Relaxed structures from a DFT study of N on O's site in ZnO (P63mc)

They can include metastable forms, forms that only their symmetry keeps from distorting, and reference structures, such as a clean host or a free molecule. Many lattices were held, and may come from another functional. Learned potentials proposed many of the starting structures, and made any amorphous part.

A supercell with the defect (1 N, 35 O and 36 Zn atoms, net moment 1 μB), relaxed in r2SCAN:
72
Lattice="1.6177 -8.4059 -5.2115 -1.6177 8.4059 -5.2115 9.7063 0 -5.2115" pbc="T T T"
O 8.091 -0.931 -13.647
Zn 9.723 -1.847 -13.023
Zn 8.095 0.943 -13.032
O 4.844 0.92 -11.062
O 8.037 0.927 -11.053
O 8.101 -4.655 -11.048
O 6.467 -1.887 -11.047
O 9.731 -1.842 -11.038
O 6.464 3.74 -11.048
O 8.093 6.533 -11.032
Zn 3.231 1.872 -10.452
Zn 6.463 -3.755 -10.424
Zn 9.717 -3.72 -10.418
Zn 1.624 -0.923 -10.429
Zn 4.852 -0.942 -10.417
Zn 8.082 -0.939 -10.428
Zn 6.442 1.874 -10.421
Zn 4.846 4.672 -10.42
Zn 8.086 4.663 -10.415
O -0.008 1.876 -8.479
O 3.251 1.877 -8.487
O 8.089 -6.533 -8.449
O 3.23 -3.726 -8.446
O 6.468 -3.737 -8.449
O 9.704 -3.734 -8.441
O 1.623 -0.897 -8.447
O 4.851 -0.934 -8.439
O 8.086 -0.939 -8.448
O 6.469 1.88 -8.445
O 1.618 4.664 -8.439
O 4.85 4.672 -8.441
O 8.089 4.691 -8.436
Zn 6.475 -7.475 -7.826
Zn 1.614 -4.671 -7.826
Zn 4.846 -4.671 -7.831
Zn 8.085 -4.669 -7.815
Zn 3.224 -1.86 -7.813
Zn 6.468 -1.87 -7.816
Zn 9.694 -1.872 -7.798
Zn 4.851 0.939 -7.826
Zn 8.081 0.932 -7.825
Zn 1.628 0.976 -7.79
Zn -0.004 3.727 -7.814
Zn 3.237 3.724 -7.819
Zn 6.475 3.746 -7.816
Zn 1.63 6.528 -7.798
Zn 4.856 6.54 -7.816
O 3.237 -7.471 -5.864
O 4.848 -4.658 -5.853
O 1.619 -4.656 -5.847
O 3.226 -1.858 -5.829
O 6.477 -1.869 -5.838
N 1.61 0.938 -5.846
O 4.905 0.932 -5.846
O 8.1 0.927 -5.849
O -0.015 3.708 -5.831
O 3.234 3.693 -5.834
O 1.619 6.516 -5.821
Zn 1.625 -6.532 -5.234
Zn 3.234 -3.732 -5.207
Zn 1.631 -0.9 -5.153
Zn 4.859 -0.936 -5.217
Zn 8.092 -0.933 -5.203
Zn -0.013 1.806 -5.243
Zn 3.254 1.799 -5.238
Zn 6.502 1.88 -5.213
Zn 1.61 4.639 -5.213
O 1.62 -0.954 -3.188
O 4.853 -0.939 -3.236
O -0.017 1.874 -3.243
O 3.242 1.868 -3.249
Zn 1.61 0.942 -2.631

A supercell with the defect (1 N, 35 O and 36 Zn atoms, net moment 1 μB), relaxed in HSE06:
72
Lattice="1.6177 -8.4059 -5.2115 -1.6177 8.4059 -5.2115 9.7063 0 -5.2115" pbc="T T T"
O 8.09 -0.933 -13.65
Zn 9.722 -1.843 -13.016
Zn 8.087 0.939 -13.04
O 8.098 -4.66 -11.051
O 4.842 0.919 -11.065
O 8.03 0.918 -11.062
O 6.467 3.739 -11.051
O 6.467 -1.884 -11.048
O 9.729 -1.846 -11.032
O 8.093 6.535 -11.026
Zn 3.235 1.874 -10.453
Zn 6.467 -3.75 -10.425
Zn 9.714 -3.722 -10.422
Zn 1.623 -0.924 -10.417
Zn 4.851 -0.944 -10.42
Zn 8.083 -0.943 -10.425
Zn 6.442 1.873 -10.428
Zn 4.848 4.668 -10.425
Zn 8.086 4.666 -10.412
O 8.083 -6.535 -8.453
O -0.016 1.884 -8.474
O 3.264 1.884 -8.483
O 6.476 1.88 -8.45
O 3.229 -3.723 -8.441
O 6.468 -3.74 -8.449
O 9.701 -3.733 -8.442
O 1.621 -0.881 -8.426
O 4.851 -0.937 -8.441
O 8.086 -0.939 -8.444
O 1.619 4.662 -8.439
O 4.855 4.674 -8.445
O 8.091 4.693 -8.434
Zn 6.47 -7.477 -7.83
Zn 1.614 -4.67 -7.827
Zn 4.845 -4.673 -7.837
Zn 8.085 -4.671 -7.819
Zn 3.223 -1.854 -7.806
Zn 6.467 -1.873 -7.819
Zn 9.692 -1.876 -7.792
Zn 4.862 0.934 -7.835
Zn 8.085 0.931 -7.826
Zn 1.629 1.008 -7.821
Zn -0.007 3.737 -7.812
Zn 3.243 3.734 -7.82
Zn 6.477 3.745 -7.82
Zn 1.629 6.522 -7.791
Zn 4.856 6.54 -7.817
O 3.237 -7.469 -5.854
O 4.849 -4.662 -5.856
O 4.912 0.918 -5.855
O 1.617 -4.66 -5.847
O 3.225 -1.862 -5.823
O 6.477 -1.873 -5.839
N 1.605 0.933 -5.841
O 8.102 0.927 -5.849
O -0.015 3.713 -5.83
O 3.235 3.699 -5.835
O 1.616 6.516 -5.814
Zn 1.622 -6.531 -5.233
Zn 3.234 -3.735 -5.211
Zn 4.859 -0.945 -5.214
Zn 8.089 -0.935 -5.206
Zn -0.044 1.815 -5.245
Zn 3.287 1.809 -5.249
Zn 6.502 1.878 -5.218
Zn 1.611 4.638 -5.208
Zn 1.63 -0.916 -5.13
O 3.234 1.864 -3.262
O 1.619 -0.957 -3.169
O 4.85 -0.942 -3.233
O -0.01 1.872 -3.249
Zn 1.61 0.938 -2.624

A supercell with the defect (1 N, 35 O and 36 Zn atoms, net moment 1 μB), relaxed in PBEsol:
72
Lattice="1.6177 -8.4059 -5.2115 -1.6177 8.4059 -5.2115 9.7063 0 -5.2115" pbc="T T T"
O 8.091 -0.931 -13.646
Zn 9.722 -1.851 -13.026
Zn 8.103 0.944 -13.027
O 4.847 0.921 -11.058
O 8.1 -4.654 -11.047
O 6.47 -1.881 -11.046
O 9.727 -1.846 -11.042
O 8.048 0.937 -11.047
O 6.46 3.743 -11.047
O 8.088 6.536 -11.042
Zn 3.228 1.867 -10.451
Zn 6.466 -3.749 -10.423
Zn 9.718 -3.721 -10.417
Zn 1.623 -0.926 -10.439
Zn 4.853 -0.939 -10.415
Zn 8.088 -0.93 -10.429
Zn 6.447 1.876 -10.418
Zn 4.843 4.674 -10.417
Zn 8.082 4.669 -10.417
O 1.621 -0.915 -8.464
O 0 1.87 -8.479
O 3.24 1.869 -8.486
O 8.094 -6.533 -8.444
O 3.23 -3.73 -8.449
O 6.468 -3.735 -8.448
O 9.706 -3.737 -8.442
O 4.85 -0.933 -8.437
O 8.085 -0.938 -8.45
O 6.462 1.876 -8.441
O 1.617 4.66 -8.437
O 4.847 4.669 -8.438
O 8.085 4.687 -8.437
Zn 6.478 -7.475 -7.823
Zn 1.613 -4.671 -7.826
Zn 4.847 -4.67 -7.827
Zn 8.085 -4.668 -7.813
Zn 3.223 -1.864 -7.815
Zn 6.468 -1.868 -7.814
Zn 9.698 -1.871 -7.807
Zn 1.629 0.948 -7.766
Zn 4.842 0.94 -7.819
Zn 8.081 0.933 -7.824
Zn -0.003 3.718 -7.812
Zn 3.235 3.715 -7.818
Zn 6.472 3.741 -7.816
Zn 1.629 6.527 -7.807
Zn 4.856 6.538 -7.816
O 3.236 -7.473 -5.872
O 1.618 -4.657 -5.846
O 4.848 -4.661 -5.849
O 3.232 -1.869 -5.833
O 6.474 -1.866 -5.836
N 1.614 0.937 -5.84
O 4.895 0.941 -5.839
O 8.097 0.931 -5.846
O -0.019 3.721 -5.83
O 3.237 3.701 -5.832
O 1.624 6.518 -5.829
Zn 1.628 -6.535 -5.232
Zn 3.234 -3.737 -5.203
Zn 1.636 -0.888 -5.18
Zn 4.854 -0.929 -5.218
Zn 8.09 -0.93 -5.203
Zn 0.016 1.814 -5.244
Zn 3.229 1.804 -5.23
Zn 6.498 1.88 -5.207
Zn 1.611 4.645 -5.217
O 1.621 -0.955 -3.205
O 4.855 -0.939 -3.237
O -0.021 1.876 -3.236
O 3.248 1.871 -3.237
Zn 1.609 0.941 -2.643

A supercell with the defect (1 N, 35 O and 36 Zn atoms, net moment 1 μB), relaxed in RPBE:
72
Lattice="1.6177 -8.4059 -5.2115 -1.6177 8.4059 -5.2115 9.7063 0 -5.2115" pbc="T T T"
O 8.091 -0.931 -13.643
Zn 9.726 -1.847 -13.024
Zn 8.104 0.945 -13.028
O 4.845 0.918 -11.061
O 8.102 -4.651 -11.046
O 6.468 -1.883 -11.045
O 9.731 -1.843 -11.04
O 8.039 0.934 -11.048
O 6.46 3.744 -11.046
O 8.09 6.533 -11.035
Zn 3.227 1.87 -10.459
Zn 6.464 -3.752 -10.424
Zn 9.719 -3.717 -10.416
Zn 1.626 -0.924 -10.44
Zn 4.852 -0.94 -10.413
Zn 8.086 -0.934 -10.431
Zn 6.44 1.878 -10.418
Zn 4.842 4.675 -10.415
Zn 8.084 4.664 -10.414
O 1.622 -0.905 -8.462
O 8.085 -0.939 -8.45
O 0.001 1.87 -8.483
O 3.242 1.87 -8.492
O 8.094 -6.532 -8.444
O 3.229 -3.727 -8.449
O 6.468 -3.735 -8.448
O 9.706 -3.737 -8.44
O 4.849 -0.933 -8.434
O 6.463 1.879 -8.441
O 1.617 4.66 -8.435
O 4.846 4.67 -8.436
O 8.086 4.691 -8.435
Zn 6.479 -7.475 -7.827
Zn 1.613 -4.672 -7.828
Zn 4.845 -4.668 -7.831
Zn 8.085 -4.667 -7.813
Zn 3.22 -1.862 -7.814
Zn 6.468 -1.868 -7.814
Zn 9.694 -1.873 -7.801
Zn 4.842 0.941 -7.821
Zn 8.079 0.931 -7.826
Zn 1.629 0.958 -7.77
Zn -0.004 3.718 -7.811
Zn 3.235 3.715 -7.817
Zn 6.473 3.744 -7.815
Zn 1.632 6.526 -7.801
Zn 4.855 6.54 -7.815
O 3.236 -7.474 -5.878
O 4.847 -4.657 -5.852
O 1.619 -4.655 -5.848
O 3.227 -1.864 -5.831
O 6.476 -1.866 -5.835
N 1.615 0.936 -5.84
O 4.905 0.941 -5.84
O 8.101 0.929 -5.848
O -0.019 3.71 -5.828
O 3.238 3.695 -5.831
O 1.624 6.513 -5.823
Zn 1.631 -6.534 -5.237
Zn 3.234 -3.733 -5.202
Zn 1.634 -0.886 -5.167
Zn 4.854 -0.93 -5.221
Zn 8.091 -0.93 -5.2
Zn 0.006 1.803 -5.247
Zn 3.237 1.796 -5.236
Zn 6.506 1.885 -5.208
Zn 1.611 4.636 -5.218
O 1.621 -0.959 -3.194
O 4.854 -0.939 -3.239
O -0.022 1.876 -3.242
O 3.248 1.872 -3.242
Zn 1.61 0.942 -2.649
